Relaxed structures from a DFT study of Hf on Al's site in Al7BN8 (Cm)

They can include metastable forms and reference structures, such as a clean host or a free molecule. Learned potentials proposed many of the starting structures, and made any amorphous part.

A periodic cell (Al104B15HfN120, atomic moments summing to 0.5 μB), relaxed in r2SCAN:
240
Lattice="9.7746 -9.1373 5.2844 -9.7746 -9.1373 -5.2844 4.8652 -9.1373 -10.5552" pbc="T T T"
Al 0.057 -22.853 -13.137
Al 0.06 -19.791 -13.128
N -1.856 -19.702 -13.074
Al -4.85 -16.737 -13.101
Al 0.066 -16.745 -13.079
Al 0.031 -13.688 -13.134
N -1.837 -16.985 -12.861
N 0.811 -21.323 -12.287
N 0.652 -18.283 -12.26
N -4.222 -15.223 -12.279
Al -2.363 -15.195 -12.281
N 0.813 -15.209 -12.278
B -2.436 -18.297 -12.197
N 2.975 -21.32 -10.676
N 2.967 -15.223 -10.675
N -1.922 -12.153 -10.657
N -1.926 -18.315 -10.614
Al -4.889 -15.221 -10.559
Al 4.865 -15.225 -10.553
Al -0.024 -12.171 -10.557
N 3.116 -24.357 -10.54
Al 0.115 -21.32 -10.531
Al -0.024 -18.282 -10.544
N 3.125 -18.27 -10.532
N -1.764 -15.211 -10.527
Al 0.109 -15.217 -10.524
N 3.125 -12.174 -10.535
N 5.431 -25.901 -9.627
Al 2.482 -22.869 -9.642
N 5.502 -22.816 -9.632
N 0.608 -19.776 -9.632
Al 2.487 -19.764 -9.646
N 5.485 -19.817 -9.632
N 0.596 -16.774 -9.64
Al 2.478 -16.78 -9.648
N -4.283 -16.722 -9.639
Al -2.4 -16.715 -9.648
N 5.485 -16.721 -9.635
N -4.284 -13.721 -9.639
Al -2.402 -13.721 -9.644
N 0.602 -13.667 -9.636
Al 2.481 -13.665 -9.647
N 5.485 -13.727 -9.635
N 0.6 -10.675 -9.637
Al 2.476 -10.687 -9.646
N 5.493 -10.627 -9.634
Al 4.963 -22.843 -7.853
Al 0.066 -19.81 -7.857
Al 4.945 -19.775 -7.853
Al 9.825 -19.8 -7.85
Al 4.944 -16.756 -7.859
Al 0.06 -16.735 -7.861
Al 9.829 -16.735 -7.854
Al -4.821 -13.69 -7.862
Al 0.062 -13.708 -7.861
Al 4.945 -13.691 -7.857
Al -4.822 -10.669 -7.869
Al 0.063 -10.639 -7.861
N 3.037 -22.967 -7.8
N 7.911 -19.886 -7.789
N 3.028 -19.668 -7.803
N 3.026 -16.872 -7.807
N -1.857 -16.619 -7.8
N 7.913 -16.615 -7.797
N -1.855 -13.823 -7.799
N 7.914 -13.836 -7.796
N 3.028 -13.573 -7.806
N -6.738 -10.797 -7.826
N 3.03 -10.775 -7.806
Al 4.949 -10.67 -7.849
N -1.852 -10.522 -7.795
N 3.021 -7.486 -7.792
N 7.901 -22.613 -7.738
N 0.656 -21.319 -6.992
Al 2.497 -21.318 -6.986
N 5.691 -21.298 -7.005
B 7.33 -21.283 -6.977
N 10.417 -21.311 -6.987
N 0.812 -18.271 -7.021
B 2.443 -18.273 -7.006
N 5.533 -18.262 -6.992
Al 7.374 -18.254 -6.976
N 10.582 -18.266 -7.01
N -4.071 -15.223 -7.019
B -2.439 -15.224 -7
N 0.649 -15.223 -7.002
Al 2.489 -15.224 -6.995
N 5.698 -15.224 -7.016
B 7.331 -15.226 -6.997
N 10.418 -15.226 -6.989
B -7.32 -12.19 -7.012
N -4.233 -12.176 -6.998
Al -2.392 -12.175 -6.986
N 0.813 -12.173 -7.021
B 2.444 -12.172 -7.006
N 5.535 -12.183 -6.991
Al 7.377 -12.197 -6.971
N -4.059 -9.13 -7.036
B -2.434 -9.129 -7.01
N 0.645 -9.131 -6.987
Al 2.486 -9.137 -6.975
N 5.687 -9.146 -6.99
N 2.972 -18.273 -5.413
N 12.739 -18.269 -5.395
N -1.913 -15.224 -5.402
N 7.861 -15.225 -5.396
N -6.789 -12.201 -5.41
N 2.969 -12.168 -5.417
N -1.932 -9.125 -5.392
N 2.98 -6.088 -5.401
N 3.128 -21.322 -5.259
Al 5.005 -21.31 -5.254
Al 0.121 -18.27 -5.264
Al 4.872 -18.266 -5.279
Al 9.889 -18.266 -5.253
Al -0.015 -15.224 -5.287
N 3.129 -15.222 -5.273
Al 5.006 -15.223 -5.261
Al 9.76 -15.225 -5.272
Al -4.889 -12.188 -5.281
N -1.754 -12.178 -5.262
Al 0.121 -12.173 -5.266
Al 4.869 -12.182 -5.277
N -6.579 -9.228 -5.32
Al -4.704 -9.17 -5.282
Al -0.022 -9.127 -5.273
Al 0.11 -6.088 -5.254
N 8.013 -18.261 -5.249
N 8.013 -12.188 -5.244
N 3.123 -9.133 -5.25
Al 5 -9.141 -5.237
N 0.609 -19.817 -4.362
Al 2.49 -19.829 -4.382
N 5.489 -19.76 -4.356
Al 7.371 -19.747 -4.354
Al -2.393 -16.78 -4.37
N 5.496 -16.768 -4.362
Al 7.375 -16.773 -4.363
N 0.608 -16.721 -4.37
Al 2.49 -16.717 -4.391
N 10.381 -16.72 -4.35
Al 12.261 -16.712 -4.36
N -4.273 -13.681 -4.361
Al -2.393 -13.67 -4.372
N 0.602 -13.723 -4.375
Al 2.482 -13.721 -4.404
N 5.498 -13.677 -4.363
Al 7.376 -13.678 -4.361
Al -7.267 -10.673 -4.366
N -4.259 -10.699 -4.351
Al -2.382 -10.698 -4.357
N 0.601 -10.627 -4.359
Al 2.485 -10.624 -4.363
N -4.353 -7.589 -4.357
Al -2.425 -7.572 -4.36
N 0.604 -7.632 -4.357
Al 2.487 -7.639 -4.365
N 0.606 -4.541 -4.358
Al 2.49 -4.536 -4.369
N 10.378 -13.73 -4.349
N 5.481 -10.693 -4.344
Al 7.363 -10.715 -4.331
Hf -7.168 -7.565 -4.308
Al 0.074 -16.754 -2.593
Al 9.843 -16.756 -2.573
Al 4.954 -16.73 -2.588
N 3.039 -16.632 -2.559
N 3.033 -13.798 -2.587
Al 0.067 -13.68 -2.596
Al 4.952 -13.707 -2.59
Al 9.84 -13.69 -2.572
Al 0.076 -10.667 -2.576
Al 4.946 -10.646 -2.569
Al 0.063 -7.598 -2.581
Al 4.954 -7.62 -2.577
Al 0.072 -4.577 -2.578
N -1.843 -16.873 -2.526
N 7.927 -16.869 -2.517
N -1.846 -13.574 -2.528
N 7.924 -13.577 -2.513
N -1.839 -10.784 -2.519
N 7.922 -10.791 -2.5
N 3.031 -10.528 -2.518
N 3.036 -7.735 -2.523
N -1.863 -7.484 -2.525
N -1.841 -4.686 -2.518
N 3.035 -4.445 -2.524
Al 2.506 -18.287 -1.75
N 0.811 -15.213 -1.764
B 2.461 -15.172 -1.79
N 0.666 -18.266 -1.717
Al -2.383 -15.223 -1.713
N 5.548 -15.22 -1.724
Al 7.386 -15.222 -1.703
N 10.586 -15.222 -1.724
B 12.218 -15.222 -1.707
B -2.425 -12.184 -1.717
N 0.662 -12.18 -1.717
Al 2.503 -12.182 -1.702
N 5.705 -12.18 -1.731
B 7.338 -12.178 -1.707
Al -2.377 -9.141 -1.699
N 0.819 -9.129 -1.737
B 2.451 -9.132 -1.719
N 5.54 -9.132 -1.713
Al 7.381 -9.133 -1.7
B -2.429 -6.076 -1.712
N 0.657 -6.09 -1.716
Al 2.498 -6.092 -1.704
Al -2.386 -3.038 -1.705
N 0.824 -3.041 -1.738
N 3.002 -15.112 -0.309
N 7.868 -12.178 -0.112
N 2.98 -9.132 -0.122
Al 0.116 -15.193 -0.002
Al 4.892 -15.172 -0.007
N 8 -15.226 0.034
Al 0.013 -12.179 0.004
N 3.14 -12.171 0.029
Al 5.013 -12.166 0.026
Al 9.766 -12.179 0.006
Al 0.136 -9.133 0.023
Al 4.879 -9.131 0.004
N 8.02 -9.132 0.025
N 3.139 -6.094 0.021
Al 5.015 -6.09 0.023
Al 0.134 -3.044 0.02
Al 2.537 -13.677 0.947
N 5.508 -13.704 0.932
Al 7.384 -13.723 0.926
Al 2.501 -10.684 0.921
N 5.503 -10.622 0.926
Al 7.382 -10.621 0.917
Al 2.5 -7.582 0.914
N 5.501 -7.635 0.923
Al 2.501 -4.61 0.915
Al 9.847 -10.645 2.7
N 7.932 -10.527 2.761
B 7.343 -9.13 3.56
Al 9.761 -9.147 5.274

A periodic cell (Al41B6HfN48, charge +1), relaxed in HSE06:
96
Lattice="9.7657 0 0.0055 4.8829 -9.1373 0.0027 -0.0177 0 -10.5579" pbc="T T T"
N 12.859 -6.103 -10.536
N 8.021 -3.018 -10.543
Al 9.894 -3.04 -10.539
N 5.415 -7.641 -9.634
Hf 7.465 -7.644 -9.626
N 10.274 -7.587 -9.628
Al 12.218 -7.582 -9.638
Al 2.489 -4.609 -9.64
N 5.486 -4.551 -9.637
N 10.378 -4.58 -9.625
Al 7.365 -4.473 -9.642
Al 2.485 -1.567 -9.647
N 5.496 -1.567 -9.626
Al 7.372 -1.556 -9.632
N 10.374 -1.488 -9.634
Al 4.951 -4.584 -7.854
Al 4.953 -1.522 -7.851
Al 4.906 -7.608 -7.821
Al 9.888 -7.626 -7.788
N 12.764 -7.493 -7.794
N 3.035 -4.708 -7.797
Al 9.837 -4.554 -7.849
N 7.917 -4.45 -7.799
N 7.921 -1.661 -7.794
Al 9.84 -1.535 -7.848
N 3.031 -1.392 -7.797
N 7.965 -7.756 -7.632
N 5.711 -9.134 -7.005
N 5.54 -6.099 -6.994
N 10.597 -6.078 -7
B 12.216 -6.083 -6.981
Al 2.498 -3.056 -6.981
N 5.711 -3.054 -7.017
B 7.333 -3.042 -6.989
N 10.426 -3.045 -6.994
N 5.549 -0.022 -6.979
Al 7.383 -0.021 -6.968
Al 7.377 -6.062 -6.918
B 2.454 -0.023 -6.929
N 12.744 -6.098 -5.404
N 7.859 -3.047 -5.413
N 2.973 -0.026 -5.372
Al 4.875 -6.096 -5.271
N 3.142 -3.058 -5.266
Al 5.016 -3.051 -5.26
Al 9.76 -3.048 -5.28
Al 4.878 -0.014 -5.264
N 8.026 -0.003 -5.253
N 8.024 -6.084 -5.219
Al 9.9 -6.088 -5.241
Al 0.133 -0.004 -5.247
Al 12.26 -7.654 -4.367
N 5.5 -7.59 -4.354
Al 7.379 -7.584 -4.358
N 10.377 -7.644 -4.358
N 5.494 -4.597 -4.361
Al 7.372 -4.588 -4.366
Al 2.499 -4.541 -4.374
N 10.386 -4.539 -4.359
Al 2.488 -1.586 -4.37
N 10.375 -1.556 -4.354
N 5.503 -1.508 -4.358
Al 7.382 -1.491 -4.368
Al 4.96 -7.626 -2.582
Al 9.841 -7.604 -2.584
Al 4.957 -4.551 -2.587
Al 9.843 -4.572 -2.591
Al 4.96 -1.547 -2.589
Al 9.84 -1.518 -2.581
N 12.808 -7.75 -2.517
N 7.918 -7.483 -2.506
N 7.919 -4.682 -2.537
N 3.042 -4.444 -2.525
N 3.04 -1.686 -2.54
N 7.926 -1.386 -2.519
B 7.342 -6.047 -1.773
Al 2.499 -0.042 -1.765
N 5.718 -0.002 -1.759
N 5.715 -6.084 -1.739
N 10.436 -6.088 -1.736
Al 12.271 -6.095 -1.719
B 2.46 -3.066 -1.734
N 5.549 -3.048 -1.714
Al 7.388 -3.034 -1.706
N 10.598 -3.048 -1.735
N 0.663 -0.002 -1.713
B 7.34 -0.002 -1.743
N 7.907 -5.974 -0.197
N 12.712 -9.132 -0.119
N 2.988 -3.082 -0.134
N 3.194 -0.135 -0.055
Al 4.979 -6.069 0.002
Al 9.814 -6.038 -0.028
Al 4.886 -3.053 -0.004
Al 5.086 -0.045 -0.007
Al 9.725 -0.023 -0.012

A periodic cell (Al41B6HfN48, net moment 1 μB), relaxed in HSE06:
96
Lattice="9.7657 0 0.0055 4.8829 -9.1373 0.0027 -0.0177 0 -10.5579" pbc="T T T"
N 12.862 -6.099 -10.533
N 8.014 -3.041 -10.529
Al 9.887 -3.039 -10.533
N 5.421 -7.634 -9.631
Hf 7.468 -7.576 -9.585
N 10.296 -7.597 -9.633
Al 12.224 -7.585 -9.633
Al 2.485 -4.608 -9.635
N 5.5 -4.556 -9.636
N 10.375 -4.577 -9.626
Al 7.403 -4.548 -9.615
N 5.5 -1.568 -9.626
Al 7.376 -1.566 -9.626
Al 2.497 -1.545 -9.647
N 10.38 -1.487 -9.634
Al 4.968 -4.58 -7.854
Al 9.808 -4.563 -7.853
Al 4.917 -7.609 -7.821
Al 9.846 -7.616 -7.802
N 12.774 -7.485 -7.787
N 3.042 -4.715 -7.795
N 7.924 -1.627 -7.792
Al 4.95 -1.516 -7.849
Al 9.84 -1.54 -7.846
N 3.034 -1.427 -7.797
N 7.901 -4.339 -7.743
N 7.94 -7.861 -7.585
N 5.557 -6.099 -7.002
Al 7.414 -6.07 -7.01
N 10.597 -6.08 -6.999
B 12.218 -6.085 -6.987
Al 2.498 -3.068 -6.982
N 10.426 -3.054 -6.991
N 5.702 -3.037 -7.009
B 7.342 -3.022 -6.985
N 0.815 -0.013 -6.999
N 5.545 -0.011 -6.98
Al 7.378 -0.005 -6.968
B 2.46 -0.036 -6.923
N 12.751 -6.098 -5.403
N 7.857 -3.022 -5.396
N 2.967 -0.053 -5.351
Al 4.888 -6.094 -5.284
N 8.017 -6.082 -5.263
N 3.133 -3.062 -5.259
Al 5.008 -3.043 -5.261
Al 9.755 -3.05 -5.279
Al 4.87 -0.012 -5.267
Al 9.89 -6.089 -5.249
Al 0.126 -0.012 -5.247
N 8.017 0.001 -5.246
N 5.498 -7.593 -4.365
Al 7.38 -7.587 -4.388
N 10.378 -7.642 -4.361
Al 12.26 -7.647 -4.365
N 5.49 -4.593 -4.37
Al 7.371 -4.585 -4.399
Al 2.498 -4.547 -4.371
N 10.386 -4.543 -4.359
Al 2.483 -1.593 -4.353
N 5.497 -1.504 -4.351
Al 7.377 -1.487 -4.355
N 10.369 -1.561 -4.343
Al 4.965 -7.625 -2.589
Al 9.838 -7.602 -2.585
N 7.917 -4.672 -2.579
Al 4.957 -4.552 -2.594
Al 9.837 -4.578 -2.589
Al 4.958 -1.546 -2.58
Al 9.84 -1.517 -2.569
N 12.811 -7.75 -2.517
N 7.921 -7.494 -2.548
N 3.041 -4.445 -2.522
N 3.038 -1.688 -2.524
N 7.925 -1.386 -2.506
N 5.699 -6.084 -1.756
B 7.349 -6.041 -1.791
Al 2.509 -0.025 -1.753
N 5.723 -0.003 -1.758
N 5.551 -9.136 -1.708
N 10.434 -6.091 -1.726
Al 12.268 -6.097 -1.711
B 2.462 -3.064 -1.726
N 5.551 -3.05 -1.713
Al 7.391 -3.05 -1.7
N 10.597 -3.052 -1.73
B 7.344 -0.005 -1.738
N 7.887 -5.98 -0.311
N 2.993 -3.079 -0.129
N 7.84 0 -0.119
Al 4.987 -6.068 0
Al 9.778 -6.046 -0.01
Al 4.898 -3.059 0.003
N 3.206 -0.102 -0.044
Al 5.082 -0.042 -0.003
Al 9.736 -0.014 -0.005

A periodic cell (Al41B6HfN48, charge -1), relaxed in HSE06:
96
Lattice="9.7657 0 0.0055 4.8829 -9.1373 0.0027 -0.0177 0 -10.5579" pbc="T T T"
Al 5.069 -0.036 -10.553
N 12.878 -6.098 -10.526
Al 9.739 -6.045 -10.536
Al 4.901 -3.064 -10.546
N 8.018 -3.073 -10.509
Al 9.889 -3.044 -10.525
N 5.423 -7.633 -9.629
N 10.324 -7.604 -9.633
Al 12.236 -7.584 -9.626
Hf 7.47 -7.548 -9.566
Al 2.499 -4.605 -9.627
N 5.518 -4.558 -9.631
Al 7.451 -4.627 -9.552
N 10.397 -4.567 -9.623
N 5.507 -1.566 -9.622
Al 7.384 -1.583 -9.617
Al 2.507 -1.535 -9.648
N 10.386 -1.488 -9.633
Al 9.768 -4.58 -7.86
Al 4.939 -7.604 -7.813
Al 9.806 -7.579 -7.814
N 12.794 -7.468 -7.78
N 3.063 -4.715 -7.789
Al 4.997 -4.566 -7.848
N 7.927 -1.575 -7.786
N 3.034 -1.457 -7.798
Al 4.947 -1.496 -7.846
Al 9.838 -1.545 -7.843
N 7.882 -4.214 -7.685
N 7.916 -7.937 -7.568
Al 7.465 -6.046 -7.125
N 10.424 -9.119 -6.981
Al 12.257 -9.107 -6.959
N 5.582 -6.091 -7.008
N 10.624 -6.073 -6.993
B 12.233 -6.078 -6.989
Al 2.496 -3.084 -6.98
N 10.424 -3.063 -6.99
N 5.692 -3.002 -6.993
B 7.345 -2.969 -6.965
N 0.808 -0.029 -6.99
B 2.458 -0.064 -6.926
N 12.771 -6.091 -5.394
N 7.862 -2.986 -5.366
Al 4.911 -6.087 -5.296
N 8.025 -6.076 -5.316
Al 9.896 -6.083 -5.258
Al 5.006 -3.03 -5.255
Al 9.758 -3.047 -5.277
N 2.972 -0.069 -5.343
Al 4.872 0 -5.27
N 12.898 -9.125 -5.231
N 3.13 -3.062 -5.25
Al 0.125 -0.013 -5.244
N 5.506 -7.591 -4.372
Al 7.39 -7.581 -4.428
N 10.387 -7.631 -4.356
Al 12.268 -7.634 -4.357
N 5.499 -4.583 -4.375
Al 7.382 -4.582 -4.431
Al 2.504 -4.549 -4.366
N 10.392 -4.543 -4.353
Al 2.486 -1.593 -4.342
N 10.372 -1.559 -4.335
N 5.496 -1.491 -4.341
Al 7.377 -1.472 -4.334
Al 4.974 -7.624 -2.595
Al 9.843 -7.597 -2.581
N 7.928 -7.504 -2.588
N 7.922 -4.671 -2.607
Al 4.966 -4.551 -2.598
Al 9.841 -4.584 -2.583
Al 4.964 -1.543 -2.57
Al 9.846 -1.518 -2.561
N 12.819 -7.748 -2.509
N 3.047 -4.444 -2.518
N 3.043 -1.689 -2.513
N 7.93 -1.386 -2.487
N 5.698 -6.084 -1.771
B 7.358 -6.05 -1.816
N 5.731 -0.001 -1.752
N 5.559 -9.133 -1.709
N 10.437 -6.091 -1.709
Al 12.273 -6.095 -1.697
B 2.472 -3.061 -1.716
N 5.56 -3.051 -1.712
Al 7.402 -3.07 -1.684
N 10.602 -3.052 -1.724
Al 2.52 -0.013 -1.749
B 7.353 -0.009 -1.722
N 7.882 -5.995 -0.378
N 3.009 -3.074 -0.128
N 7.854 -0.006 -0.114
Al 5.006 -6.063 0
N 3.218 -0.091 -0.043
Al 9.749 -0.012 -0.001

A periodic cell (Al41B6HfN48, charge -2, net moment 1 μB), relaxed in HSE06:
96
Lattice="9.7657 0 0.0055 4.8829 -9.1373 0.0027 -0.0177 0 -10.5579" pbc="T T T"
Al 4.898 -3.066 -10.544
N 8.01 -3.079 -10.497
Al 9.88 -3.038 -10.524
Al 5.058 -0.043 -10.549
Al 12.237 -7.586 -9.664
Al 2.498 -4.603 -9.665
N 5.419 -7.63 -9.633
N 10.321 -7.604 -9.643
Hf 7.462 -7.535 -9.566
N 5.521 -4.563 -9.633
N 10.393 -4.566 -9.633
N 5.501 -1.569 -9.611
Al 7.378 -1.591 -9.598
Al 2.502 -1.528 -9.628
N 10.381 -1.485 -9.622
Al 7.455 -4.637 -9.545
Al 4.993 -4.569 -7.852
Al 9.769 -4.576 -7.867
Al 4.932 -7.601 -7.816
Al 9.807 -7.582 -7.822
N 12.79 -7.478 -7.826
N 3.062 -4.703 -7.836
N 7.923 -1.575 -7.765
N 3.032 -1.454 -7.778
Al 4.945 -1.498 -7.834
Al 9.835 -1.543 -7.833
N 7.884 -4.209 -7.678
N 7.919 -7.938 -7.57
Al 7.464 -6.044 -7.123
N 10.426 -9.117 -6.98
Al 12.26 -9.09 -6.95
N 5.581 -6.091 -7.004
N 10.608 -6.072 -7.018
B 12.239 -6.077 -7.031
Al 2.501 -3.1 -6.971
N 10.427 -3.064 -6.99
N 5.689 -3.005 -6.988
B 7.352 -2.964 -6.953
N 0.805 -0.026 -6.987
B 2.467 -0.067 -6.92
N 12.761 -6.091 -5.535
N 7.869 -2.979 -5.36
Al 9.767 -9.133 -5.26
Al 4.885 -6.088 -5.284
N 8.031 -6.076 -5.316
Al 9.91 -6.083 -5.264
Al 9.77 -3.052 -5.27
N 2.979 -0.074 -5.341
N 12.892 -9.096 -5.216
N 3.125 -3.09 -5.234
Al 4.999 -3.034 -5.249
Al 0.118 -0.01 -5.24
N 5.51 -7.596 -4.373
Al 7.393 -7.583 -4.425
N 10.398 -7.628 -4.359
N 5.504 -4.58 -4.375
Al 7.385 -4.581 -4.427
N 10.405 -4.546 -4.356
Al 12.302 -7.556 -4.315
Al 2.538 -4.626 -4.324
Al 2.49 -1.606 -4.336
N 10.373 -1.557 -4.333
N 5.497 -1.493 -4.338
Al 7.381 -1.458 -4.325
Al 4.933 -7.611 -2.6
Al 9.861 -7.602 -2.583
N 7.938 -7.497 -2.586
N 7.932 -4.679 -2.606
Al 4.929 -4.566 -2.601
Al 9.859 -4.579 -2.585
Al 4.958 -1.551 -2.565
Al 9.84 -1.512 -2.557
N 3.027 -4.314 -2.453
N 3.041 -1.647 -2.509
N 7.928 -1.428 -2.481
N 12.796 -7.882 -2.442
N 5.709 -6.087 -1.768
B 7.37 -6.052 -1.82
Al 12.309 -6.095 -1.809
N 5.556 -9.123 -1.707
Al 7.399 -9.13 -1.743
N 10.455 -6.091 -1.722
N 5.557 -3.064 -1.71
Al 7.399 -3.091 -1.68
B 2.479 -3.027 -1.704
N 10.588 -3.033 -1.714
N 5.716 -0.023 -1.741
B 7.356 -0.042 -1.71
N 7.898 -5.995 -0.381
N 3.008 -3.045 -0.103
N 7.85 -0.038 -0.089
Al 4.997 -6.062 -0.011
N 12.89 -6.097 -0.02
Al 9.773 -6.046 0.001
N 3.207 -0.083 -0.029
Al 9.742 -0.013 -0.001

A periodic cell (Al41B6HfN48, charge -3), relaxed in HSE06:
96
Lattice="9.7657 0 0.0055 4.8829 -9.1373 0.0027 -0.0177 0 -10.5579" pbc="T T T"
Al 4.894 -3.07 -10.546
N 7.999 -3.084 -10.488
Al 9.869 -3.032 -10.522
Al 5.044 -0.049 -10.545
N 10.319 -7.606 -9.652
Al 12.239 -7.586 -9.699
Al 2.499 -4.602 -9.7
N 5.417 -7.628 -9.634
Hf 7.455 -7.524 -9.564
N 5.522 -4.567 -9.633
N 10.391 -4.565 -9.642
N 5.493 -1.573 -9.602
Al 7.371 -1.598 -9.583
Al 2.495 -1.519 -9.611
N 10.373 -1.481 -9.614
Al 7.456 -4.645 -9.538
N 12.787 -7.487 -7.866
N 3.059 -4.694 -7.875
Al 4.989 -4.574 -7.852
Al 9.77 -4.572 -7.872
Al 4.927 -7.596 -7.815
Al 9.809 -7.586 -7.829
N 7.921 -1.572 -7.751
N 3.03 -1.455 -7.763
Al 4.943 -1.501 -7.825
Al 9.833 -1.54 -7.825
N 7.887 -4.204 -7.672
N 7.922 -7.941 -7.571
B 12.24 -6.076 -7.074
Al 7.461 -6.042 -7.117
N 10.428 -9.117 -6.979
N 5.578 -6.091 -6.994
N 10.597 -6.071 -7.042
Al 2.505 -3.115 -6.96
N 10.431 -3.064 -6.989
N 5.688 -3.007 -6.983
N 0.804 -0.024 -6.984
Al 12.265 -9.073 -6.941
B 7.358 -2.96 -6.942
B 2.473 -0.069 -6.913
N 12.746 -6.09 -5.629
N 7.876 -2.972 -5.356
Al 9.778 -9.128 -5.252
Al 4.853 -6.089 -5.26
N 8.043 -6.076 -5.317
Al 9.929 -6.084 -5.27
Al 9.781 -3.057 -5.263
N 2.987 -0.079 -5.339
N 12.892 -9.071 -5.203
N 3.126 -3.115 -5.221
Al 4.998 -3.039 -5.242
Al 0.116 -0.005 -5.234
N 5.527 -7.602 -4.374
Al 7.402 -7.583 -4.421
N 10.409 -7.625 -4.36
N 5.521 -4.577 -4.377
Al 7.394 -4.581 -4.423
N 10.416 -4.55 -4.357
Al 12.337 -7.48 -4.271
Al 2.573 -4.702 -4.282
Al 2.493 -1.618 -4.331
N 10.375 -1.556 -4.331
N 5.499 -1.494 -4.336
Al 7.384 -1.443 -4.319
Al 4.881 -7.58 -2.613
Al 9.885 -7.608 -2.582
N 7.955 -7.491 -2.585
N 7.949 -4.686 -2.604
Al 4.88 -4.598 -2.614
Al 9.883 -4.575 -2.585
Al 4.949 -1.566 -2.562
Al 9.83 -1.499 -2.554
N 3.035 -1.611 -2.504
N 7.922 -1.465 -2.476
N 12.767 -7.973 -2.4
N 2.998 -4.225 -2.41
Al 12.348 -6.095 -1.914
N 5.734 -6.089 -1.765
B 7.381 -6.053 -1.82
N 5.545 -9.104 -1.711
Al 7.389 -9.105 -1.742
N 10.476 -6.091 -1.732
N 5.547 -3.084 -1.714
Al 7.39 -3.116 -1.679
B 2.473 -2.986 -1.689
N 10.573 -3.009 -1.704
B 7.349 -0.083 -1.695
N 5.699 -0.049 -1.729
N 7.916 -5.994 -0.381
N 12.891 -6.096 -0.062
N 3.005 -3.018 -0.085
N 7.846 -0.064 -0.071
Al 4.994 -6.061 -0.025
Al 9.79 -6.048 -0.02
N 3.194 -0.076 -0.02
Al 9.736 -0.011 -0.004

A periodic cell (Al41B6HfN48, charge -5), relaxed in HSE06:
96
Lattice="9.7657 0 0.0055 4.8829 -9.1373 0.0027 -0.0177 0 -10.5579" pbc="T T T"
Al 4.898 -3.066 -10.551
N 7.988 -3.083 -10.48
Al 9.862 -3.036 -10.524
Al 9.652 -0.013 -10.463
N 5.438 -7.59 -9.664
N 10.337 -7.614 -9.665
Al 12.288 -7.646 -9.659
Al 2.494 -4.608 -9.701
N 5.507 -4.562 -9.633
N 10.382 -4.571 -9.648
N 5.508 -1.575 -9.619
Al 2.508 -1.524 -9.608
Al 7.409 -1.541 -9.555
N 10.408 -1.519 -9.638
Hf 7.457 -7.526 -9.545
Al 7.446 -4.675 -9.527
Al 4.789 -7.738 -7.882
N 3.016 -4.615 -7.873
Al 4.937 -4.616 -7.852
Al 9.744 -4.526 -7.869
Al 9.712 -1.386 -7.876
Al 9.857 -7.574 -7.834
N 12.668 -7.263 -7.81
Al 4.987 -1.518 -7.832
N 3.076 -1.433 -7.768
N 7.813 -1.778 -7.682
N 7.857 -4.295 -7.648
N 7.982 -7.922 -7.549
Al 12.369 -9.086 -7.12
Al 7.417 -6.094 -7.107
B 12.189 -6.005 -7.064
N 10.483 -9.119 -7.01
N 5.519 -6.166 -7.025
N 10.532 -6.009 -7.023
N 5.643 -3.069 -6.982
Al 2.467 -3.045 -6.98
N 10.385 -2.985 -7.021
N 0.923 -0.022 -6.95
B 7.323 -3.04 -6.942
B 2.515 -0.055 -6.901
N 12.712 -6.029 -5.598
Al 9.818 -9.123 -5.287
N 12.903 -9.075 -5.278
Al 4.832 -6.102 -5.278
N 8 -6.084 -5.289
Al 9.883 -6.064 -5.27
Al 4.968 -3.047 -5.257
N 7.861 -3.017 -5.337
Al 9.761 -3.034 -5.285
N 3.036 -0.071 -5.317
Al 0.129 0 -5.261
N 3.094 -3.086 -5.225
N 5.519 -7.608 -4.367
Al 7.394 -7.6 -4.407
N 10.407 -7.609 -4.382
N 5.496 -4.58 -4.388
Al 7.368 -4.585 -4.402
N 10.391 -4.532 -4.359
N 5.498 -1.501 -4.359
Al 7.388 -1.454 -4.377
Al 12.333 -7.49 -4.329
Al 2.55 -4.671 -4.287
Al 2.484 -1.592 -4.33
N 10.367 -1.542 -4.323
Al 4.852 -7.569 -2.611
Al 9.87 -7.614 -2.602
N 7.944 -7.507 -2.583
N 7.936 -4.691 -2.594
Al 4.845 -4.633 -2.629
Al 9.867 -4.566 -2.585
Al 4.931 -1.569 -2.584
N 12.735 -7.983 -2.471
N 3.014 -1.606 -2.505
N 7.903 -1.485 -2.531
Al 9.807 -1.481 -2.545
N 2.972 -4.215 -2.42
Al 12.353 -6.11 -1.926
N 5.744 -6.084 -1.767
B 7.375 -6.056 -1.817
N 5.667 -0.052 -1.772
N 5.508 -9.092 -1.676
Al 7.359 -9.105 -1.718
N 10.469 -6.094 -1.748
N 5.53 -3.096 -1.735
Al 7.379 -3.109 -1.682
B 2.461 -2.979 -1.692
N 10.558 -3.003 -1.711
B 7.331 -0.093 -1.749
N 7.919 -6.005 -0.392
N 7.789 -0.08 -0.227
N 12.893 -6.112 -0.069
N 3.009 -3.026 -0.097
Al 5.002 -6.059 -0.03
Al 9.789 -6.062 -0.017
N 3.209 -0.085 -0.022
Al 5.079 -0.051 -0.005
